Relaxed structures: P21/m TaSe3(001) on P63/mmc Cr2AlC(0001)

3 cells of TaSe3(001) on 15 of Cr2AlC(0001), with [100] along [7-5-20]; the film is strained by +3.6% and −4.0% in the plane and +0.9% along its normal. The learned potential PET-MAD placed the film on the substrate, for up to three pairs of terminations. DFT then relaxed up to 6 Å on each side of the interface, with the rest of the substrate held and the rest of the film rigid, and the same atoms of each slab alone.

The interface (30 Al, 30 C, 60 Cr, 72 Se and 24 Ta atoms), relaxed in r2SCAN+rVV10:
216
Lattice="-2.8242 9.7834 0 -9.8848 -2.4459 0 0 0 44.8" pbc="T T F"
Al -9.89 -0.809 6.756
Al -7.065 -0.809 6.756
Al -4.241 -0.809 6.756
Al -8.477 1.637 6.756
Al -5.653 1.637 6.756
Al -2.829 1.637 6.756
Al -9.89 4.082 6.756
Al -7.065 4.082 6.756
Al -4.241 4.082 6.756
Al -1.417 4.082 6.756
Al -11.302 6.528 6.756
Al -8.478 6.528 6.756
Al -5.653 6.528 6.756
Al -2.829 6.528 6.756
Al -4.241 8.974 6.756
Cr -8.473 -1.628 8.932
Cr -9.885 0.818 8.932
Cr -7.061 0.818 8.932
Cr -4.237 0.818 8.932
Cr -1.412 0.818 8.932
Cr -11.297 3.264 8.932
Cr -8.473 3.264 8.932
Cr -5.649 3.264 8.932
Cr -2.824 3.264 8.932
Cr -9.885 5.71 8.932
Cr -7.061 5.71 8.932
Cr -4.237 5.71 8.932
Cr -8.473 8.156 8.932
Cr -5.649 8.156 8.932
Cr -2.824 8.156 8.932
C -8.473 0.004 9.989
C -5.649 0.004 9.989
C -2.824 0.004 9.989
C 0 0.004 9.989
C -9.885 2.45 9.989
C -7.061 2.45 9.989
C -4.236 2.45 9.989
C -1.412 2.45 9.989
C -11.297 4.895 9.989
C -8.473 4.895 9.989
C -5.649 4.895 9.989
C -2.824 4.895 9.989
C -9.885 7.341 9.989
C -7.061 7.341 9.989
C -4.236 7.341 9.989
Cr -9.884 -0.813 11.071
Cr -7.06 -0.813 11.071
Cr -4.235 -0.813 11.071
Cr -8.472 1.633 11.071
Cr -5.647 1.633 11.071
Cr -2.823 1.633 11.071
Cr -9.884 4.079 11.071
Cr -7.06 4.079 11.071
Cr -4.235 4.079 11.071
Cr -1.411 4.079 11.071
Cr -11.296 6.525 11.071
Cr -8.472 6.525 11.071
Cr -5.647 6.525 11.071
Cr -2.823 6.525 11.071
Cr -4.235 8.971 11.071
Al -8.478 -1.622 13.141
Al -7.073 0.829 13.142
Al -4.234 0.818 13.136
Al -1.402 0.817 13.146
Al -8.475 8.155 13.144
Al -2.827 8.151 13.144
Al -9.881 0.824 13.156
Al -11.292 3.267 13.161
Al -8.47 3.267 13.163
Al -5.654 3.279 13.151
Al -2.823 3.28 13.153
Al -9.88 5.7 13.151
Al -7.052 5.708 13.151
Al -4.244 5.718 13.152
Al -5.648 8.144 13.153
Cr -7.067 -0.782 15.217
Cr -4.229 -0.824 15.213
Cr -5.67 1.645 15.197
Cr -2.806 1.629 15.199
Cr -4.257 4.114 15.241
Cr -11.306 6.532 15.213
Cr -8.456 6.513 15.23
Cr -2.839 6.525 15.249
Cr -4.239 8.968 15.226
Cr -9.883 -0.81 15.251
Cr -8.477 1.634 15.273
Cr -9.869 4.064 15.258
Cr -7.062 4.105 15.274
Cr -1.385 4.091 15.254
Cr -5.656 6.522 15.29
C -4.229 2.456 16.237
C -9.876 7.352 16.238
C -8.464 0.005 16.334
C -5.638 0.008 16.259
C -2.816 0.01 16.273
C -0.009 0.019 16.308
C -1.402 2.432 16.28
C -7.052 2.458 16.317
C -11.295 4.886 16.294
C -2.815 4.911 16.332
C -7.057 7.34 16.304
C -4.266 7.338 16.349
C -9.873 2.449 16.382
C -8.493 4.905 16.353
C -5.672 4.897 16.399
Cr -8.441 -1.645 17.335
Cr -4.241 0.84 17.261
Cr -5.614 3.198 17.331
Cr -2.802 3.247 17.257
Cr -9.947 5.774 17.303
Cr -8.48 8.17 17.292
Cr -2.84 8.172 17.269
Cr -9.877 0.776 17.382
Cr -7.008 0.816 17.384
Cr -1.448 0.801 17.427
Cr -11.29 3.287 17.355
Cr -8.434 3.272 17.371
Cr -7.131 5.73 17.421
Cr -4.246 5.683 17.368
Cr -5.669 8.253 17.416
Se -5.265 1.671 19.281
Se -7.21 7.7 19.305
Se -3.903 8.704 19.319
Se -8.545 1.039 19.396
Se -2.027 2.456 19.353
Se -10.547 6.984 19.371
Se -7.71 4.35 19.56
Se -11.078 3.422 19.74
Se -4.412 5.147 19.725
Ta -9.689 -1.227 20.017
Ta -6.521 -0.563 19.96
Ta -3.232 0.203 20.009
Ta -9.35 3.785 21.627
Ta -6.078 4.604 21.638
Ta -2.776 5.431 21.701
Se -4.809 -0.328 21.93
Se -1.485 0.557 21.908
Se -8.053 -1.114 21.965
Se -11.459 5.216 22.25
Se -8.177 6.015 22.187
Se -4.898 6.848 22.232
Se -10.538 1.553 22.341
Se -7.252 2.384 22.303
Se -3.971 3.192 22.331
Se -9.341 3.695 24.361
Se -6.047 4.51 24.361
Se -2.752 5.325 24.361
Se -8.379 -0.013 24.514
Se -5.084 0.802 24.514
Se -1.789 1.617 24.514
Se -11.743 6.101 24.753
Se -8.448 6.917 24.753
Se -5.153 7.732 24.753
Ta -10.517 1.471 25.072
Ta -7.222 2.286 25.072
Ta -3.927 3.102 25.072
Ta -9.874 5.558 26.483
Ta -6.579 6.373 26.483
Ta -3.284 7.189 26.483
Se -8.62 0.993 26.822
Se -5.325 1.809 26.822
Se -2.03 2.624 26.822
Se -11.041 3.285 27.096
Se -7.746 4.101 27.096
Se -4.451 4.916 27.096
Se -11.955 6.784 27.569
Se -8.66 7.599 27.569
Se -5.365 8.415 27.569
Se -9.838 5.258 29.304
Se -6.543 6.073 29.304
Se -3.248 6.888 29.304
Se -7.935 -1.03 29.777
Se -4.64 -0.214 29.777
Se -1.345 0.601 29.777
Se -10.357 1.269 30.047
Se -7.062 2.084 30.047
Se -3.768 2.9 30.047
Ta -11.918 6.481 30.394
Ta -8.623 7.296 30.394
Ta -5.328 8.111 30.394
Ta -8.457 0.783 31.795
Ta -5.162 1.598 31.795
Ta -1.867 2.413 31.795
Se -10.053 5.931 32.126
Se -6.758 6.747 32.126
Se -3.464 7.562 32.126
Se -10.59 2.263 32.356
Se -7.295 3.079 32.356
Se -4 3.894 32.356
Se -9.642 -1.443 32.508
Se -6.347 -0.628 32.508
Se -3.052 0.187 32.508
Se -8.444 0.733 34.53
Se -5.149 1.548 34.53
Se -1.854 2.363 34.53
Se -10.335 6.807 34.752
Se -7.04 7.623 34.752
Se -3.745 8.438 34.752
Se -10.823 3.191 34.867
Se -7.528 4.006 34.867
Se -4.233 4.821 34.867
Ta -9.64 -1.48 35.257
Ta -6.345 -0.665 35.257
Ta -3.05 0.151 35.257
Ta -8.924 2.624 36.565
Ta -5.629 3.439 36.565
Ta -2.334 4.255 36.565
Se -10.603 7.814 37.01
Se -7.308 8.63 37.01
Se -4.013 9.445 37.01
Se -10.11 0.362 37.266
Se -6.815 1.177 37.266
Se -3.521 1.993 37.266
Se -10.865 3.412 38.025
Se -7.57 4.227 38.025
Se -4.275 5.042 38.025

The strained slab of P21/m TaSe3(001) alone (72 Se and 24 Ta atoms), relaxed in r2SCAN+rVV10:
96
Lattice="-2.8242 9.7834 0 -9.8848 -2.4459 0 0 0 33.6" pbc="T T F"
Se -8.203 -0.936 7.209
Se -4.908 -0.121 7.21
Se -1.614 0.695 7.21
Se -8.96 2.087 7.976
Se -5.665 2.902 7.976
Se -2.37 3.717 7.976
Se -11.283 4.376 8.216
Se -7.988 5.191 8.216
Se -4.694 6.007 8.216
Ta -10.145 -0.161 8.669
Ta -6.85 0.654 8.669
Ta -3.555 1.469 8.669
Ta -9.436 3.943 9.969
Ta -6.141 4.758 9.969
Ta -2.846 5.573 9.969
Se -8.248 -0.733 10.371
Se -4.953 0.083 10.371
Se -1.658 0.898 10.371
Se -11.555 5.406 10.536
Se -8.26 6.221 10.536
Se -4.965 7.037 10.536
Se -10.622 1.717 10.709
Se -7.327 2.532 10.709
Se -4.032 3.348 10.709
Se -9.423 3.868 12.731
Se -6.128 4.683 12.731
Se -2.833 5.498 12.731
Se -8.46 0.16 12.884
Se -5.165 0.975 12.884
Se -1.87 1.791 12.884
Se -11.824 6.275 13.124
Se -8.529 7.09 13.124
Se -5.234 7.905 13.124
Ta -10.599 1.645 13.443
Ta -7.304 2.46 13.443
Ta -4.009 3.275 13.443
Ta -9.956 5.731 14.854
Ta -6.661 6.547 14.854
Ta -3.366 7.362 14.854
Se -8.701 1.167 15.192
Se -5.406 1.982 15.192
Se -2.111 2.797 15.192
Se -11.122 3.459 15.466
Se -7.827 4.274 15.466
Se -4.532 5.089 15.466
Se -12.036 6.957 15.94
Se -8.741 7.773 15.94
Se -5.446 8.588 15.94
Se -9.919 5.431 17.674
Se -6.624 6.246 17.674
Se -3.329 7.062 17.674
Se -8.016 -0.856 18.147
Se -4.721 -0.041 18.147
Se -1.426 0.774 18.147
Se -10.439 1.443 18.417
Se -7.144 2.258 18.417
Se -3.849 3.073 18.417
Ta -11.999 6.654 18.764
Ta -8.704 7.469 18.764
Ta -5.409 8.285 18.764
Ta -8.539 0.956 20.165
Ta -5.244 1.771 20.165
Ta -1.949 2.586 20.165
Se -10.135 6.105 20.496
Se -6.84 6.92 20.496
Se -3.545 7.736 20.496
Se -10.671 2.437 20.726
Se -7.376 3.252 20.726
Se -4.082 4.067 20.726
Se -9.723 -1.27 20.878
Se -6.428 -0.455 20.878
Se -3.133 0.36 20.878
Se -8.526 0.906 22.9
Se -5.231 1.722 22.9
Se -1.936 2.537 22.9
Se -10.416 6.981 23.122
Se -7.121 7.796 23.122
Se -3.826 8.611 23.122
Se -10.905 3.364 23.237
Se -7.61 4.179 23.237
Se -4.315 4.995 23.237
Ta -9.722 -1.307 23.628
Ta -6.427 -0.491 23.628
Ta -3.132 0.324 23.628
Ta -9.005 2.797 24.936
Ta -5.71 3.613 24.936
Ta -2.415 4.428 24.936
Se -7.86 -1.796 25.38
Se -4.565 -0.98 25.38
Se -1.27 -0.165 25.38
Se -10.192 0.535 25.636
Se -6.897 1.351 25.636
Se -3.602 2.166 25.636
Se -10.946 3.585 26.395
Se -7.651 4.401 26.395
Se -4.356 5.216 26.395

The interface (30 Al, 30 C, 60 Cr, 72 Se and 24 Ta atoms), relaxed in r2SCAN+rVV10:
216
Lattice="-2.8242 9.7834 0 -9.8848 -2.4459 0 0 0 44.8" pbc="T T F"
Cr -9.883 -0.815 6.79
Cr -7.058 -0.815 6.79
Cr -4.234 -0.815 6.79
Cr -8.47 1.631 6.79
Cr -5.646 1.631 6.79
Cr -2.822 1.631 6.79
Cr -9.883 4.077 6.79
Cr -7.058 4.077 6.79
Cr -4.234 4.077 6.79
Cr -1.41 4.077 6.79
Cr -11.295 6.523 6.79
Cr -8.47 6.523 6.79
Cr -5.646 6.523 6.79
Cr -2.822 6.523 6.79
Cr -4.234 8.968 6.79
C -9.883 -2.445 7.801
C -8.471 0.001 7.801
C -5.647 0.001 7.801
C -2.823 0.001 7.801
C -9.883 2.447 7.801
C -7.059 2.447 7.801
C -4.235 2.447 7.801
C -1.411 2.447 7.801
C -11.295 4.893 7.801
C -8.471 4.893 7.801
C -5.647 4.893 7.801
C -2.823 4.893 7.801
C -9.883 7.339 7.801
C -7.059 7.339 7.801
C -4.235 7.339 7.801
Cr -8.469 -1.629 8.895
Cr -9.881 0.817 8.895
Cr -7.057 0.817 8.895
Cr -4.232 0.817 8.895
Cr -1.408 0.817 8.895
Cr -11.293 3.262 8.895
Cr -8.469 3.262 8.895
Cr -5.645 3.262 8.895
Cr -2.82 3.262 8.895
Cr -9.881 5.708 8.895
Cr -7.057 5.708 8.895
Cr -4.232 5.708 8.895
Cr -8.469 8.154 8.895
Cr -5.645 8.154 8.895
Cr -2.82 8.154 8.895
Al -9.885 -0.815 10.995
Al -7.061 -0.815 10.995
Al -4.236 -0.815 10.995
Al -8.473 1.631 10.995
Al -5.649 1.631 10.995
Al -2.824 1.631 10.995
Al -9.885 4.076 10.995
Al -7.061 4.076 10.995
Al -4.236 4.076 10.995
Al -1.412 4.076 10.995
Al -11.297 6.522 10.995
Al -8.473 6.522 10.995
Al -5.649 6.522 10.995
Al -2.824 6.522 10.995
Al -4.236 8.968 10.995
Cr -11.289 3.262 13.05
Cr -4.232 5.729 13.05
Cr -8.475 -1.62 13.085
Cr -9.882 0.802 13.074
Cr -7.061 0.806 13.087
Cr -4.24 0.797 13.089
Cr -1.419 0.809 13.091
Cr -2.815 3.241 13.05
Cr -8.467 3.258 13.062
Cr -5.663 3.251 13.054
Cr -9.877 5.715 13.055
Cr -7.054 5.714 13.067
Cr -8.471 8.16 13.087
Cr -5.65 8.159 13.092
Cr -2.824 8.165 13.07
C -9.882 2.437 14.115
C -7.067 2.441 14.137
C -4.243 2.434 14.114
C -1.417 2.435 14.144
C -11.289 4.898 14.112
C -8.468 4.896 14.119
C -5.645 4.902 14.11
C -2.815 4.897 14.095
C -4.222 7.347 14.145
C -9.886 7.353 14.143
C -8.473 -0.002 14.164
C -5.656 -0.009 14.173
C -2.834 -0.012 14.174
C -0.004 0.005 14.154
C -7.053 7.339 14.15
Cr -4.229 4.079 15.105
Cr -9.895 -0.809 15.247
Cr -8.489 1.635 15.224
Cr -5.659 1.636 15.223
Cr -2.845 1.624 15.235
Cr -9.882 4.067 15.178
Cr -7.065 4.079 15.209
Cr -1.416 4.078 15.189
Cr -11.286 6.522 15.193
Cr -8.471 6.522 15.2
Cr -5.62 6.527 15.225
Cr -2.792 6.524 15.199
Cr -4.228 8.966 15.243
Cr -7.072 -0.808 15.262
Cr -4.251 -0.839 15.262
Al -5.624 3.29 17.082
Al -2.867 3.281 17.084
Al -9.886 5.722 17.087
Al -4.175 5.718 17.135
Al -7.045 5.763 17.095
Al -9.921 0.825 17.214
Al -4.291 0.756 17.18
Al -1.425 0.814 17.211
Al -7.107 0.855 17.246
Al -11.246 3.244 17.153
Al -8.469 3.275 17.177
Al -2.79 8.267 17.207
Al -8.524 -1.656 17.265
Al -8.546 8.104 17.334
Al -5.623 8.178 17.35
Se -4.281 3.934 18.955
Se -3.611 7.307 19.323
Se -7.319 2.555 19.448
Se -6.901 6.493 19.4
Se -8.211 -0.574 19.548
Se -10.605 1.814 19.529
Se -10.111 5.62 19.456
Se -4.86 0.342 19.559
Se -1.619 1.088 19.628
Ta -12.221 6.971 20.319
Ta -8.913 7.847 20.325
Ta -5.631 8.622 20.347
Ta -8.76 1.532 21.477
Ta -5.457 2.297 21.541
Ta -2.006 3.119 21.648
Se -4.139 4.386 22.08
Se -10.352 6.594 22.085
Se -7.069 7.402 22.097
Se -3.749 8.187 22.078
Se -10.809 2.957 22.237
Se -7.509 3.746 22.169
Se -9.844 -0.748 22.307
Se -6.623 0.106 22.273
Se -3.312 0.917 22.294
Se -8.671 1.415 24.36
Se -5.376 2.231 24.36
Se -2.081 3.046 24.36
Se -10.533 7.491 24.513
Se -7.238 8.306 24.513
Se -3.943 9.122 24.513
Se -11.072 3.822 24.753
Se -7.777 4.638 24.753
Se -4.482 5.453 24.753
Ta -9.847 -0.808 25.072
Ta -6.552 0.008 25.072
Ta -3.257 0.823 25.072
Ta -9.204 3.279 26.483
Ta -5.909 4.094 26.483
Ta -2.614 4.91 26.483
Se -7.949 -1.286 26.821
Se -4.654 -0.47 26.821
Se -1.36 0.345 26.821
Se -10.37 1.006 27.095
Se -7.075 1.822 27.095
Se -3.781 2.637 27.095
Se -11.284 4.505 27.569
Se -7.989 5.32 27.569
Se -4.695 6.136 27.569
Se -9.167 2.979 29.304
Se -5.872 3.794 29.304
Se -2.578 4.609 29.304
Se -10.089 6.475 29.776
Se -6.794 7.29 29.776
Se -3.499 8.105 29.776
Se -9.687 -1.01 30.046
Se -6.392 -0.194 30.046
Se -3.097 0.621 30.046
Ta -11.247 4.202 30.393
Ta -7.952 5.017 30.393
Ta -4.657 5.832 30.393
Ta -7.787 -1.496 31.794
Ta -4.492 -0.681 31.794
Ta -1.197 0.134 31.794
Se -9.383 3.652 32.125
Se -6.088 4.468 32.125
Se -2.793 5.283 32.125
Se -9.92 -0.016 32.355
Se -6.625 0.8 32.355
Se -3.33 1.615 32.355
Se -11.796 6.061 32.507
Se -8.501 6.876 32.507
Se -5.206 7.692 32.507
Se -7.774 -1.546 34.529
Se -4.479 -0.731 34.529
Se -1.184 0.084 34.529
Se -9.664 4.528 34.752
Se -6.369 5.344 34.752
Se -3.074 6.159 34.752
Se -10.153 0.912 34.866
Se -6.858 1.727 34.866
Se -3.563 2.542 34.866
Ta -11.794 6.024 35.257
Ta -8.499 6.84 35.257
Ta -5.204 7.655 35.257
Ta -8.253 0.345 36.565
Ta -4.958 1.16 36.565
Ta -1.663 1.976 36.565
Se -9.933 5.535 37.009
Se -6.638 6.351 37.009
Se -3.343 7.166 37.009
Se -9.44 -1.917 37.265
Se -6.145 -1.102 37.265
Se -2.85 -0.286 37.265
Se -10.194 1.133 38.024
Se -6.899 1.948 38.024
Se -3.605 2.763 38.024
